Relaxed crystal structures

BaC6 (R-3m), relaxed in r2SCAN:
{"group": "R-3m", "cell": {"a": 4.314, "c": 15.965}, "sites": [["Ba", "3a", 0, 0, 0], ["C", "18g", 0.3335, 0, 0.5]]}

ScC6 (R-3m), relaxed in r2SCAN:
{"group": "R-3m", "cell": {"a": 4.346, "c": 11.795}, "sites": [["Sc", "3a", 0, 0, 0], ["C", "18g", 0.3333, 0, 0.5]]}

BC6 (R-3), relaxed in r2SCAN:
{"group": "R-3", "cell": {"a": 6.808, "c": 6.259}, "sites": [["B", "6c", 0, 0, 0.1676], ["C", "18f", 0.1402, 0.4296, 0.1281], ["C", "18f", 0.8626, 0.5776, 0.1261]]}

BC6 (R-3m), relaxed in r2SCAN:
{"group": "R-3m", "cell": {"a": 2.534, "c": 44.848}, "sites": [["B", "6c", 0, 0, 0.0189], ["C", "6c", 0, 0, 0.2976], ["C", "6c", 0, 0, 0.2644], ["C", "6c", 0, 0, 0.4142], ["C", "6c", 0, 0, 0.4484], ["C", "6c", 0, 0, 0.1266], ["C", "6c", 0, 0, 0.1609]]}

SrC6 (R-3m), relaxed in r2SCAN:
{"group": "R-3m", "cell": {"a": 4.319, "c": 14.796}, "sites": [["Sr", "3a", 0, 0, 0], ["C", "18g", 0.3334, 0, 0.5]]}
